Relaxed point defects in Mg2C (Fm-3m)

Each is one defect in a periodic cell, named by the atoms that it adds and removes. Nearby atoms may have rearranged, and its site needn't be the most stable one. Unless it was free, the lattice is the bulk crystal's, which may come from another functional.

One interstitial Au atom (AuC20Mg40, charge +3), loosely relaxed in r2SCAN:
61
Lattice="-2.7109 5.4218 8.1328 8.1328 5.4218 2.7109 -8.1328 5.4218 -2.7109" pbc="T T T"
Mg -6.792 6.764 -1.436
Mg -4.072 4.095 -1.309
Mg -4.095 6.798 -1.35
C -0.034 0.024 -0.006
C -2.725 2.724 -0.012
C -5.419 5.416 -0.015
C -0.027 5.42 -0.006
C -2.724 8.139 -0.014
Mg -6.689 6.728 1.223
Mg -1.374 4.102 1.286
Mg 1.347 4.074 1.285
Mg -4.023 6.763 1.339
Mg -1.359 6.807 1.325
Mg -4.028 9.491 1.339
Mg -1.364 9.513 1.328
Mg -4.062 4.058 1.357
Mg 4.052 4.084 1.366
Mg 1.341 6.763 1.414
Mg 4.058 6.788 1.389
Mg 1.34 9.493 1.409
C -0.007 2.72 2.651
C -2.73 5.443 2.684
C 2.716 5.442 2.697
Au -8.149 8.14 2.698
C -5.383 8.139 2.709
C 0.007 8.139 2.735
C -2.73 10.84 2.683
Mg 1.427 4.163 3.943
Mg -1.494 4.13 3.953
Mg -1.352 6.789 4.014
Mg 6.754 6.795 4.005
Mg -1.353 9.454 4.018
Mg -1.48 12.116 3.968
Mg -4.014 6.791 4.057
Mg 1.381 6.824 4.076
Mg 4.071 6.773 4.059
Mg -4.014 9.521 4.057
Mg 1.383 9.487 4.073
Mg -4.139 12.213 4.052
Mg -9.587 9.589 4.167
Mg -6.671 9.555 4.158
C -0.016 5.4 5.413
C -2.692 8.144 5.39
C 2.664 8.145 5.434
C -5.43 10.866 5.426
C -0.007 10.886 5.408
C -2.772 13.565 5.401
Mg -1.41 6.828 6.749
Mg -1.408 9.492 6.75
Mg -4.098 6.777 6.761
Mg 1.327 6.795 6.807
Mg -4.097 9.485 6.754
Mg 1.324 9.46 6.811
Mg 3.986 9.521 6.764
Mg 1.461 12.121 6.845
Mg -4.138 12.189 6.771
Mg -1.472 12.155 6.891
C -0.035 8.14 8.09
C 2.703 10.84 8.138
C -0.021 13.567 8.17
Mg 4.007 9.496 9.482

One interstitial Au atom (AuC20Mg40, charge +1), loosely relaxed in r2SCAN:
61
Lattice="-2.7109 5.4218 8.1328 8.1328 5.4218 2.7109 -8.1328 5.4218 -2.7109" pbc="T T T"
Mg -6.791 6.774 -1.405
Mg -4.063 4.064 -1.302
Mg -4.088 6.773 -1.348
C -2.711 2.711 -0.002
C -5.406 5.41 -0.001
C -0.016 5.411 -0.001
C -2.711 8.132 -0.001
Mg -1.359 4.068 1.294
Mg 1.342 4.068 1.303
Mg -6.685 6.702 1.268
Mg -1.333 6.778 1.347
Mg -4.01 9.488 1.349
Mg -1.333 9.49 1.347
Mg -4.059 4.067 1.377
Mg 4.043 4.066 1.362
Mg -4.011 6.776 1.352
Mg 1.369 6.775 1.409
Mg 4.07 6.775 1.41
Mg 1.37 9.49 1.402
C -0.001 2.71 2.618
C -2.711 5.432 2.693
C 2.727 5.432 2.71
C 8.117 5.433 2.71
Au -8.136 8.135 2.703
C -5.33 8.132 2.71
C 0.011 8.13 2.718
C -2.711 10.831 2.693
Mg -1.448 4.13 3.964
Mg 1.448 4.139 3.977
Mg 6.773 6.779 4.012
Mg -1.335 9.45 4.05
Mg -1.441 12.113 3.978
Mg -4.014 6.776 4.052
Mg -1.332 6.795 4.052
Mg 1.371 6.805 4.089
Mg 4.074 6.775 4.088
Mg -4.018 9.49 4.051
Mg 1.37 9.459 4.086
Mg -9.581 9.563 4.15
Mg -4.115 12.198 4.078
Mg -6.695 9.567 4.154
C 0.002 5.487 5.423
C -2.703 8.131 5.411
C 2.703 8.133 5.432
C -0.001 10.777 5.419
C -5.422 10.854 5.437
C -2.803 13.554 5.421
Mg -4.074 6.775 6.756
Mg -1.37 6.806 6.757
Mg 1.336 6.81 6.794
Mg -4.075 9.488 6.751
Mg -1.372 9.462 6.755
Mg 1.332 9.466 6.79
Mg 4.013 9.491 6.791
Mg -4.12 12.198 6.781
Mg -1.444 12.128 6.868
Mg 1.445 12.134 6.869
C -0.011 8.134 8.124
C 2.71 10.834 8.148
C 0 13.554 8.225
Mg 4.01 9.487 9.491

One interstitial Au atom (AuC20Mg40, charge -1), relaxed in r2SCAN:
61
Lattice="-2.7109 5.4218 8.1328 8.1328 5.4218 2.7109 -8.1328 5.4218 -2.7109" pbc="T T T"
Mg -6.792 6.783 -1.406
Mg -4.088 6.775 -1.351
Mg -4.07 4.052 -1.305
C -2.711 2.71 -0.001
C -5.402 5.434 -0.002
C -0.021 5.432 -0.002
C -2.711 8.132 -0.001
C -0.02 10.831 0
Mg -1.352 4.057 1.298
Mg 1.339 4.06 1.304
Mg -6.691 6.712 1.282
Mg -1.332 6.779 1.348
Mg -1.333 9.489 1.35
Mg -4.061 4.064 1.377
Mg 4.042 4.064 1.361
Mg -4.013 6.787 1.358
Mg 1.372 6.783 1.408
Mg 4.063 6.786 1.406
Mg -4.015 9.475 1.358
Mg 1.37 9.483 1.403
C -0.001 2.713 2.52
C -2.711 5.409 2.689
C 2.732 5.411 2.711
Au -8.136 8.134 2.705
C -5.232 8.131 2.71
C -0.009 8.131 2.711
C -2.712 10.853 2.689
Mg -1.434 4.122 3.972
Mg 1.437 4.138 3.994
Mg 6.78 6.79 4.015
Mg -1.424 12.117 3.987
Mg -4.013 6.783 4.05
Mg -1.326 6.795 4.061
Mg 1.363 6.807 4.093
Mg 4.072 6.776 4.087
Mg -1.331 9.449 4.06
Mg -4.019 9.482 4.05
Mg 1.359 9.462 4.091
Mg -9.576 9.555 4.134
Mg -6.711 9.563 4.147
Mg -4.114 12.206 4.079
C 0.005 5.62 5.423
C -2.71 8.13 5.43
C 2.71 8.135 5.412
C -0.005 10.644 5.42
C -5.421 10.832 5.442
C -2.901 13.556 5.42
Mg -4.071 6.777 6.755
Mg -1.358 6.805 6.75
Mg 1.333 6.811 6.783
Mg -4.073 9.487 6.752
Mg -1.364 9.459 6.751
Mg 1.326 9.467 6.781
Mg 4.011 9.484 6.793
Mg -4.116 12.211 6.772
Mg -1.433 12.13 6.851
Mg 1.432 12.141 6.86
C 0.009 8.133 8.131
C 2.71 10.856 8.152
C 0 13.552 8.321
Mg 4.011 9.477 9.484

One interstitial Au atom (AuC20Mg40, atomic moments summing to 0.4 μB), loosely relaxed in r2SCAN:
61
Lattice="-2.7109 5.4218 8.1328 8.1328 5.4218 2.7109 -8.1328 5.4218 -2.7109" pbc="T T T"
Mg -6.792 6.779 -1.41
Mg -4.087 6.775 -1.351
Mg -4.07 4.059 -1.299
C -2.711 2.71 -0.001
C -5.406 5.428 0.001
C -0.016 5.428 -0.004
C -2.711 8.132 -0.001
Mg -1.353 4.062 1.294
Mg 1.34 4.063 1.299
Mg -6.693 6.71 1.278
Mg -1.334 6.778 1.348
Mg -1.334 9.49 1.349
Mg -4.061 4.066 1.376
Mg 4.045 4.066 1.36
Mg -4.009 6.781 1.358
Mg 1.371 6.779 1.411
Mg 4.064 6.781 1.411
Mg -4.009 9.482 1.357
Mg 1.37 9.486 1.407
C 0 2.711 2.57
C -2.709 5.415 2.694
C 2.727 5.415 2.712
C 8.117 5.415 2.708
Au -8.136 8.134 2.706
C -5.282 8.132 2.71
C -0.001 8.131 2.716
C -2.709 10.849 2.693
Mg -1.437 4.127 3.976
Mg 1.439 4.134 3.988
Mg 6.78 6.784 4.009
Mg -4.013 9.486 4.05
Mg -1.431 12.123 3.985
Mg -4.01 6.78 4.05
Mg -1.332 6.8 4.056
Mg 1.367 6.806 4.089
Mg 4.072 6.775 4.086
Mg -1.334 9.453 4.054
Mg 1.365 9.459 4.087
Mg -9.573 9.556 4.14
Mg -6.704 9.558 4.148
Mg -4.119 12.202 4.08
C 0.002 5.558 5.422
C -2.705 8.132 5.422
C 2.705 8.133 5.42
C -0.001 10.705 5.42
C -5.424 10.836 5.437
C -2.851 13.554 5.42
Mg -4.072 6.776 6.756
Mg -1.365 6.807 6.754
Mg 1.335 6.809 6.788
Mg -4.073 9.488 6.754
Mg -1.367 9.46 6.754
Mg 1.332 9.463 6.786
Mg 4.009 9.487 6.793
Mg -4.123 12.203 6.774
Mg -1.437 12.133 6.855
Mg 1.434 12.137 6.86
C 0.001 8.133 8.126
C 2.708 10.851 8.148
C -0.001 13.554 8.272
Mg 4.008 9.482 9.485

One interstitial Au atom (AuC20Mg40, charge +2, atomic moments summing to 0.6 μB), relaxed in r2SCAN:
61
Lattice="-2.7109 5.4218 8.1328 8.1328 5.4218 2.7109 -8.1328 5.4218 -2.7109" pbc="T T T"
Mg -6.797 6.772 -1.429
Mg -4.097 6.796 -1.351
Mg -4.078 4.088 -1.311
C -0.031 0.023 -0.009
C -2.724 2.722 -0.011
C -5.42 5.419 -0.014
C -0.028 5.421 -0.008
C -2.724 8.141 -0.011
Mg -6.694 6.727 1.231
Mg -1.369 4.091 1.29
Mg 1.339 4.071 1.287
Mg -4.027 6.772 1.343
Mg -1.353 6.8 1.328
Mg -4.032 9.49 1.341
Mg -1.358 9.511 1.329
Mg -4.063 4.064 1.361
Mg 4.043 4.084 1.361
Mg 1.348 6.771 1.41
Mg 4.055 6.792 1.391
Mg 1.346 9.492 1.402
C -0.008 2.719 2.63
C -2.728 5.443 2.684
C 2.714 5.443 2.698
Au -8.148 8.14 2.699
C -5.368 8.141 2.707
C 0.002 8.142 2.726
C -2.727 10.839 2.682
Mg -1.482 4.132 3.955
Mg 1.429 4.159 3.953
Mg -1.35 6.796 4.021
Mg 6.762 6.796 4.006
Mg -1.351 9.458 4.021
Mg -1.47 12.121 3.967
Mg -4.021 6.792 4.052
Mg 1.376 6.823 4.075
Mg 4.069 6.776 4.065
Mg -4.019 9.514 4.051
Mg 1.378 9.485 4.073
Mg -4.136 12.214 4.058
Mg -9.585 9.586 4.159
Mg -6.681 9.555 4.155
C -0.015 5.444 5.412
C -2.699 8.143 5.395
C 2.673 8.144 5.427
C -0.011 10.84 5.41
C -5.432 10.865 5.427
C -2.79 13.564 5.404
Mg -1.403 6.826 6.748
Mg -4.095 9.487 6.75
Mg -1.403 9.488 6.749
Mg -4.096 6.777 6.755
Mg 1.326 6.798 6.802
Mg 1.323 9.46 6.801
Mg 3.991 9.514 6.772
Mg -4.135 12.195 6.769
Mg 1.446 12.122 6.851
Mg -1.469 12.153 6.882
C -0.029 8.14 8.097
C 2.701 10.839 8.139
C -0.019 13.566 8.192
Mg 4.008 9.491 9.479

One interstitial Au atom (AuC20Mg40, charge +4, atomic moments summing to 0.6 μB), loosely relaxed in r2SCAN:
61
Lattice="-2.7109 5.4218 8.1328 8.1328 5.4218 2.7109 -8.1328 5.4218 -2.7109" pbc="T T T"
Mg -6.788 6.758 -1.431
Mg -4.09 6.798 -1.35
Mg -4.06 4.102 -1.3
C -0.034 0.029 -0.002
C -2.725 2.72 -0.01
C -5.417 5.413 -0.021
C -0.029 5.416 -0.002
C -2.724 8.142 -0.011
Mg -6.686 6.714 1.216
Mg -1.387 4.106 1.282
Mg 1.349 4.081 1.279
Mg -4.021 6.756 1.321
Mg -1.361 6.806 1.328
Mg -4.029 9.503 1.325
Mg -1.364 9.511 1.327
Mg -4.063 4.06 1.354
Mg 4.052 4.081 1.364
Mg 1.338 6.759 1.414
Mg 4.069 6.78 1.397
Mg 1.336 9.503 1.406
C -0.007 2.721 2.674
C 2.716 5.448 2.691
C -2.736 5.451 2.681
Au -8.147 8.142 2.699
C -5.429 8.135 2.71
C 0.015 8.141 2.74
C -2.735 10.833 2.68
Mg -1.496 4.146 3.946
Mg 1.433 4.167 3.929
Mg -1.358 6.798 4.01
Mg 6.747 6.784 3.998
Mg -1.362 9.458 4.008
Mg -1.481 12.112 3.952
Mg -4.137 12.202 4.049
Mg -4.019 6.78 4.063
Mg 1.391 6.822 4.071
Mg 4.072 6.777 4.058
Mg -4.021 9.527 4.061
Mg 1.389 9.484 4.064
Mg -9.596 9.597 4.174
Mg -6.669 9.566 4.169
C -0.019 5.359 5.414
C -2.69 8.144 5.381
C 2.662 8.146 5.442
C -5.425 10.871 5.43
C -0.008 10.926 5.408
C -2.729 13.567 5.399
Mg -4.098 6.778 6.762
Mg -1.42 6.828 6.759
Mg 1.334 6.798 6.812
Mg -4.097 9.482 6.759
Mg -1.414 9.488 6.752
Mg 1.332 9.458 6.817
Mg 3.991 9.528 6.76
Mg -4.139 12.179 6.788
Mg -1.472 12.145 6.904
Mg 1.462 12.112 6.863
C -0.041 8.137 8.083
C 2.71 10.831 8.142
C -0.02 13.566 8.147
Mg 4.004 9.504 9.497
